Relaxed point defects in Ta6Mo5Pt (Immm)

Each is one defect in a periodic cell, named by the atoms that it adds and removes. Nearby atoms may have rearranged, and its site needn't be the most stable one. Unless it was free, the lattice is the bulk crystal's, which may come from another functional.

One interstitial He atom (HeMo25Pt5Ta30), relaxed in r2SCAN with the lattice free:
61
Lattice="-6.8314 3.2223 6.8412 -6.8315 3.2223 -6.8413 4.5605 -12.8759 0" pbc="T T T"
Mo -4.558 -3.201 -6.835
Mo -2.273 -6.435 -4.605
Mo -6.841 0.01 -4.611
Ta -4.564 1.629 -4.566
Mo -6.841 3.223 -4.567
Ta -4.551 -8.069 -4.517
Ta -4.553 -4.797 -4.514
Ta -4.556 -1.624 -4.519
Mo -0.004 -9.655 -2.386
Ta -2.276 -8.016 -2.318
Mo -4.55 -6.435 -2.286
Mo -0.003 -6.428 -2.29
Ta -6.837 -4.851 -2.314
Ta -2.276 -4.849 -2.312
Ta -6.84 -1.583 -2.317
Ta -2.292 -1.585 -2.312
Mo -9.115 0.005 -2.285
Mo -4.565 -0.006 -2.29
Ta -6.837 1.582 -2.322
Mo -4.559 -3.223 -2.23
Mo -9.114 3.225 -2.232
He -0.003 -9.656 -0.548
Pt 2.367 -9.653 0.032
Ta -4.558 -7.981 -0.002
Mo -6.835 -6.433 -0.017
Mo -2.279 -6.42 0.003
Ta -9.112 -4.885 -0.002
Ta -4.557 -4.877 -0.006
Ta -0.004 -4.846 0.001
Pt -6.841 -3.214 -0.006
Pt -2.284 -3.217 0.004
Ta -4.564 -1.588 0.001
Ta -0.011 -1.557 -0.006
Ta -9.107 -1.547 0.002
Mo -6.842 -0.011 0.006
Mo -2.289 -0.014 0.003
Ta -9.124 1.558 0.002
Pt -11.39 3.224 -0.006
Pt -6.934 3.219 0.031
Ta -0.001 -7.848 0.064
Ta -4.567 1.414 0.065
Mo -0.004 -9.655 2.248
Mo -4.559 -3.221 2.23
Mo -9.126 3.223 2.236
Ta -2.287 -8.019 2.324
Mo -4.559 -6.435 2.274
Mo -0.005 -6.41 2.306
Ta -6.836 -4.841 2.276
Ta -2.286 -4.847 2.316
Ta -6.843 -1.588 2.323
Ta -2.282 -1.587 2.316
Mo -9.115 0.005 2.294
Mo -4.563 -0.024 2.306
Ta -6.847 1.586 2.327
Ta -4.563 -8.071 4.523
Ta -4.562 -4.794 4.52
Ta -4.559 -1.629 4.524
Ta -4.563 1.639 4.527
Mo -2.285 -6.437 4.61
Mo -6.84 0.011 4.612
Mo -6.849 3.223 4.555

Cu in place of one Ta atom (CuMo25Pt5Ta29), relaxed in r2SCAN:
60
Lattice="6.8232 3.2103 -6.818 6.8232 3.2103 6.818 -4.5488 -12.8413 0" pbc="T T T"
Mo 2.277 -6.423 -4.603
Mo 6.822 0.015 -4.6
Mo 2.274 -9.625 -4.53
Ta 4.525 -8.038 -4.537
Ta 4.542 -4.795 -4.501
Ta 4.55 -1.627 -4.506
Ta 4.545 1.642 -4.509
Ta 2.268 -8.008 -2.313
Mo 0.006 -6.42 -2.282
Mo 4.55 -6.426 -2.275
Ta 2.277 -4.836 -2.286
Ta 6.843 -4.833 -2.28
Ta 2.269 -1.564 -2.296
Ta 6.848 -1.597 -2.307
Mo 4.54 -0.006 -2.273
Mo 9.1 -0.01 -2.283
Ta 6.819 1.563 -2.294
Mo -0.002 -9.633 -2.234
Mo 4.554 -3.214 -2.224
Mo 9.092 3.207 -2.23
Pt -2.268 -9.609 0
Ta -0.015 -7.989 0
Ta 4.528 -7.997 0
Mo 2.272 -6.424 0
Mo 6.835 -6.392 0
Ta -0.004 -4.854 0
Ta 4.568 -4.88 0
Cu 9.098 -4.875 0
Pt 2.27 -3.196 0
Pt 6.838 -3.197 0
Ta 4.588 -1.589 0
Ta 9.11 -1.589 0
Ta -0.008 -1.509 0
Mo 2.257 0.029 0
Mo 6.83 -0.003 0
Mo 11.371 0.005 0
Ta 4.524 1.528 0
Ta 9.102 1.545 0
Pt 6.814 3.202 0
Pt 11.374 3.221 0
Mo -0.002 -9.633 2.234
Mo 4.554 -3.214 2.224
Mo 9.092 3.207 2.23
Ta 2.268 -8.008 2.313
Mo 0.006 -6.42 2.282
Mo 4.55 -6.426 2.275
Ta 2.277 -4.836 2.286
Ta 6.843 -4.833 2.28
Ta 2.269 -1.564 2.296
Ta 6.848 -1.597 2.307
Mo 4.54 -0.006 2.273
Mo 9.1 -0.01 2.283
Ta 6.819 1.563 2.294
Mo 2.274 -9.625 4.53
Ta 4.525 -8.038 4.537
Ta 4.542 -4.795 4.501
Ta 4.55 -1.627 4.506
Ta 4.545 1.642 4.509
Mo 2.277 -6.423 4.603
Mo 6.822 0.015 4.6

Cu in place of one Mo atom (CuMo24Pt5Ta30), relaxed in r2SCAN:
60
Lattice="6.8232 3.2103 -6.818 6.8232 3.2103 6.818 -4.5488 -12.8413 0" pbc="T T T"
Mo 2.279 -6.418 -4.582
Mo 6.833 0.002 -4.603
Mo 2.274 -9.63 -4.538
Ta 4.543 -8.045 -4.5
Ta 4.549 -4.785 -4.505
Ta 4.56 -1.63 -4.515
Ta 4.546 1.635 -4.515
Ta 2.277 -8.009 -2.3
Ta 2.281 -4.828 -2.3
Ta 6.831 -4.841 -2.31
Ta 2.284 -1.568 -2.31
Ta 6.837 -1.582 -2.315
Mo 4.553 0.002 -2.284
Mo 9.106 0.003 -2.277
Ta 6.822 1.572 -2.31
Mo -0.006 -9.627 -2.225
Mo 0.035 -6.421 -2.247
Mo 4.523 -6.416 -2.247
Mo 4.563 -3.209 -2.225
Mo 9.096 3.213 -2.212
Pt -2.273 -9.626 0.001
Ta 0.003 -7.986 0.002
Ta 4.542 -7.99 0.001
Mo -2.258 -6.417 0.001
Cu 2.279 -6.419 0.002
Mo 6.815 -6.42 0.001
Ta 4.555 -4.851 0.002
Ta 9.097 -4.863 0.001
Ta 0.015 -4.847 0.002
Pt 2.287 -3.194 0.002
Pt 6.83 -3.21 0.001
Ta 9.106 -1.553 0.001
Ta 0.001 -1.54 0.001
Ta 4.561 -1.545 0.002
Mo 2.277 0.006 0.001
Mo 6.829 -0.001 0.001
Ta 4.544 1.55 0.002
Ta 9.105 1.544 0.001
Pt 6.819 3.199 0.002
Pt 11.376 3.213 0.001
Mo -0.006 -9.627 2.228
Mo 4.563 -3.209 2.228
Mo 9.096 3.213 2.215
Ta 2.277 -8.009 2.303
Mo 0.035 -6.421 2.25
Mo 4.523 -6.416 2.25
Ta 2.281 -4.828 2.303
Ta 6.831 -4.841 2.313
Ta 2.284 -1.568 2.313
Ta 6.837 -1.582 2.318
Mo 4.553 0.002 2.287
Mo 9.106 0.003 2.28
Ta 6.822 1.572 2.312
Mo 2.274 -9.63 4.541
Ta 4.544 -8.045 4.503
Ta 4.55 -4.785 4.508
Ta 4.56 -1.63 4.518
Ta 4.546 1.635 4.517
Mo 2.279 -6.418 4.585
Mo 6.833 0.002 4.606

Cu in place of one Pt atom (CuMo25Pt4Ta30), relaxed in r2SCAN:
60
Lattice="6.8232 3.2103 -6.818 6.8232 3.2103 6.818 -4.5488 -12.8413 0" pbc="T T T"
Mo 2.282 -6.422 -4.602
Mo 6.823 0 -4.595
Mo 2.272 -9.631 -4.537
Ta 4.548 -8.037 -4.538
Ta 4.549 -4.804 -4.538
Ta 4.548 -1.631 -4.508
Ta 4.547 1.632 -4.511
Ta 2.279 -8.001 -2.307
Mo 0.003 -6.421 -2.281
Mo 4.549 -6.421 -2.283
Ta 2.276 -4.842 -2.307
Ta 6.819 -4.84 -2.307
Ta 2.275 -1.58 -2.31
Ta 6.824 -1.578 -2.303
Mo 4.548 0 -2.279
Mo 9.099 0 -2.279
Ta 6.823 1.578 -2.303
Mo -0.007 -9.63 -2.216
Mo 4.549 -3.21 -2.221
Mo 9.098 3.21 -2.221
Cu -2.274 -9.631 0
Ta -0.024 -7.985 0
Ta 4.549 -7.976 0
Mo -2.271 -6.414 0
Mo 2.274 -6.427 0
Mo 6.823 -6.414 0
Ta 0.003 -4.865 0
Ta 4.549 -4.866 0
Ta 9.121 -4.856 0
Pt 2.275 -3.217 0
Pt 6.821 -3.21 0
Ta -0.003 -1.555 0
Ta 4.551 -1.556 0
Ta 9.124 -1.563 0
Mo 2.271 -0.007 0
Mo 6.823 0 0
Ta 4.522 1.563 0
Ta 9.095 1.556 0
Pt 6.826 3.21 0
Pt 11.372 3.217 0
Mo -0.007 -9.63 2.216
Mo 4.549 -3.21 2.221
Mo 9.098 3.21 2.221
Ta 2.279 -8.001 2.307
Mo 0.003 -6.421 2.281
Mo 4.549 -6.421 2.283
Ta 2.276 -4.842 2.307
Ta 6.819 -4.84 2.307
Ta 2.275 -1.58 2.31
Ta 6.824 -1.578 2.303
Mo 4.548 0 2.279
Mo 9.099 0 2.279
Ta 6.823 1.578 2.303
Mo 2.272 -9.631 4.537
Ta 4.548 -8.037 4.538
Ta 4.549 -4.804 4.538
Ta 4.548 -1.631 4.508
Ta 4.547 1.632 4.511
Mo 2.282 -6.422 4.602
Mo 6.823 0 4.595
